Relaxed surfaces of ScZr3N4 (Pm-3m)

Miller indices refer to the conventional cell with roughly a = 4.6 Å. A slab's termination, or an adsorbate's site, needn't be the most stable one. Unless it was free, the lattice is the bulk crystal's, which may come from another functional.

A (100) slab with N2Zr2 beyond the crystal's formula (N10Sc2Zr8), relaxed in r2SCAN:
20
Lattice="4.5628 0 0 0 4.5628 0 0 0 24.1256" pbc="T T F"
N 2.281 2.281 7.42
N 0 0 7.497
Zr 2.281 0 7.612
Zr 0 2.281 7.612
Sc 0 0 9.805
N 2.281 0 9.777
N 0 2.281 9.777
Zr 2.281 2.281 9.755
N 0 0 12.063
Zr 2.281 0 12.063
Zr 0 2.281 12.063
N 2.281 2.281 12.063
Sc 0 0 14.32
N 2.281 0 14.348
N 0 2.281 14.348
Zr 2.281 2.281 14.371
Zr 2.281 0 16.513
Zr 0 2.281 16.513
N 0 0 16.629
N 2.281 2.281 16.705

A (100) slab with N12Zr10 beyond the crystal's formula (N20Sc2Zr16), relaxed in r2SCAN:
38
Lattice="6.4528 0 0 0 6.4528 0 0 0 24.1256" pbc="T T F"
N 0 0 7.351
N 3.226 0 7.532
N 0 3.226 7.532
N 3.226 3.226 7.532
Zr 1.584 1.584 7.667
Zr 4.869 1.584 7.667
Zr 1.584 4.869 7.667
Zr 4.869 4.869 7.667
Zr 3.226 0 9.817
N 1.67 1.67 9.769
N 4.783 1.67 9.769
Zr 0 3.226 9.817
Sc 3.226 3.226 9.798
N 1.67 4.783 9.769
N 4.783 4.783 9.769
N 3.226 3.226 11.954
N 3.226 0 12.063
Zr 1.613 1.613 12.063
Zr 4.84 1.613 12.063
N 0 3.226 12.063
Zr 1.613 4.84 12.063
Zr 4.84 4.84 12.063
N 0 0 12.172
Sc 0 0 14.328
Zr 3.226 0 14.308
Zr 0 3.226 14.308
N 1.556 1.556 14.356
N 4.896 1.556 14.356
N 1.556 4.896 14.356
N 4.896 4.896 14.356
Zr 1.643 1.643 16.459
Zr 4.81 1.643 16.459
Zr 1.643 4.81 16.459
Zr 4.81 4.81 16.459
N 0 0 16.594
N 3.226 0 16.593
N 0 3.226 16.593
N 3.226 3.226 16.775

A (100) slab with N2ScZr beyond the crystal's formula (N10Sc3Zr7), relaxed in r2SCAN:
20
Lattice="4.5628 0 0 0 4.5628 0 0 0 24.1256" pbc="T T F"
Sc 0 0 7.546
N 2.281 0 7.474
N 0 2.281 7.474
Zr 2.281 2.281 7.596
N 0 0 9.751
Zr 2.281 0 9.772
Zr 0 2.281 9.772
N 2.281 2.281 9.778
Sc 0 0 12.063
N 2.281 0 12.063
N 0 2.281 12.063
Zr 2.281 2.281 12.063
N 2.281 2.281 14.348
N 0 0 14.374
Zr 2.281 0 14.354
Zr 0 2.281 14.354
Zr 2.281 2.281 16.53
Sc 0 0 16.58
N 2.281 0 16.652
N 0 2.281 16.652

A (100) slab with N2Zr4 beyond the crystal's formula (N18Sc4Zr16), relaxed in r2SCAN:
38
Lattice="6.4528 0 0 0 6.4528 0 0 0 24.1256" pbc="T T F"
N 3.226 0 7.417
N 0 0 7.471
N 3.226 3.226 7.471
Zr 1.667 1.559 7.596
Zr 4.786 1.559 7.596
Zr 1.667 4.893 7.596
Zr 4.786 4.893 7.596
Sc 0 0 9.784
Zr 3.226 0 9.754
N 1.613 1.614 9.785
N 4.84 1.614 9.785
Zr 0 3.226 9.832
Sc 3.226 3.226 9.784
N 1.613 4.839 9.785
N 4.84 4.839 9.785
N 0 0 12.063
N 3.226 0 12.063
Zr 1.612 1.615 12.063
Zr 4.841 1.615 12.063
N 0 3.226 12.063
N 3.226 3.226 12.063
Zr 1.612 4.838 12.063
Zr 4.841 4.838 12.063
Sc 0 0 14.341
N 1.613 1.614 14.341
N 4.84 1.614 14.341
Zr 0 3.226 14.294
Sc 3.226 3.226 14.341
N 1.613 4.839 14.341
N 4.84 4.839 14.341
Zr 3.226 0 14.372
Zr 1.667 1.559 16.53
Zr 4.786 1.559 16.53
Zr 1.667 4.893 16.53
Zr 4.786 4.893 16.53
N 0 0 16.654
N 3.226 0 16.709
N 3.226 3.226 16.654

A (100) slab with N2Zr4 beyond the crystal's formula (N18Sc4Zr16), relaxed in r2SCAN:
38
Lattice="6.4528 0 0 0 6.4528 0 0 0 24.1256" pbc="T T F"
N 0.009 3.235 7.402
N 3.218 3.235 7.45
N 0.008 6.445 7.45
N 3.218 6.444 7.402
Zr 1.613 4.84 7.504
Zr 1.613 1.613 7.622
Zr 4.84 1.613 7.595
Zr 4.84 4.84 7.622
Zr 3.255 0.028 9.776
Sc 6.419 0.034 9.796
N 1.613 1.613 9.781
N 4.84 1.613 9.761
Sc 3.261 3.192 9.796
Zr 6.424 3.198 9.776
N 4.84 4.84 9.781
Zr 4.84 1.613 11.962
N 0 0 12.063
N 3.226 0 12.063
Zr 1.613 1.613 12.063
N 0 3.226 12.063
N 3.226 3.226 12.063
Zr 4.84 4.84 12.063
Zr 1.613 4.84 12.164
N 1.613 1.613 14.345
Zr 0.028 3.255 14.35
Sc 3.192 3.261 14.329
N 4.84 4.84 14.345
Sc 0.034 6.419 14.329
Zr 3.198 6.424 14.35
N 1.613 4.84 14.365
Zr 1.613 1.613 16.504
Zr 1.613 4.84 16.53
Zr 4.84 4.84 16.504
Zr 4.84 1.613 16.622
N 3.235 0.009 16.723
N 6.445 0.008 16.676
N 3.235 3.218 16.676
N 6.444 3.218 16.723
